Relaxed structures from a DFT study of Si substituting for Ru at the Σ5 (310)[001] symmetric tilt grain boundary in CsCl-type RuAl

They can include metastable forms and reference structures, such as a clean host or a free molecule. Learned potentials proposed many of the starting structures, and made any amorphous part.

A bicrystal and its third vector (Al26Ru25Si), relaxed in r2SCAN:
52
Lattice="2.983 0 0 0 9.4332 -0.0004 0 -0.001 25.0921" pbc="T T T"
Ru 1.492 8.658 0.619
Al 0.001 4.085 0.861
Ru 1.492 5.908 1.698
Al 0.001 0.954 1.965
Ru 1.492 2.941 2.535
Al 0.001 7.722 2.658
Al 0.001 4.797 3.615
Ru 1.492 0.08 3.695
Al 0.001 2.023 4.523
Ru 1.492 6.683 4.519
Ru 1.492 3.867 5.475
Al 0.001 8.517 5.556
Ru 1.492 1.029 6.4
Al 0.001 5.741 6.438
Al 0.001 2.938 7.338
Ru 1.492 7.587 7.424
Al 0.001 0.074 8.262
Ru 1.492 4.791 8.364
Ru 1.492 1.996 9.203
Al 0.001 6.626 9.34
Al 0.001 3.87 10.221
Ru 1.492 8.559 10.187
Al 0.001 0.942 10.912
Ru 1.492 5.714 11.367
Al 0 7.779 11.98
Si 0.001 2.564 12.723
Ru 1.492 0.585 13.095
Al 0.001 5.412 13.378
Ru 1.493 3.544 14.207
Al 0.001 8.4 14.543
Ru 1.493 6.438 15.141
Al 0.001 1.667 15.253
Al 0.002 4.601 16.2
Ru 1.493 9.31 16.251
Ru 1.493 2.701 17.067
Al 0.002 7.381 17.126
Al 0.002 0.859 18.122
Ru 1.493 5.537 18.073
Al 0.002 3.62 18.954
Ru 1.493 8.371 19.012
Ru 1.493 1.786 19.988
Al 0.002 6.522 19.97
Ru 1.493 4.59 20.824
Al 0.001 9.295 20.881
Al 0.001 2.805 21.878
Ru 1.493 7.428 21.934
Al 0.002 5.466 22.594
Ru 1.493 0.933 22.761
Al 0.001 8.612 23.591
Ru 1.493 3.794 23.93
Al 0.002 1.766 24.537
Ru 0 6.519 24.791
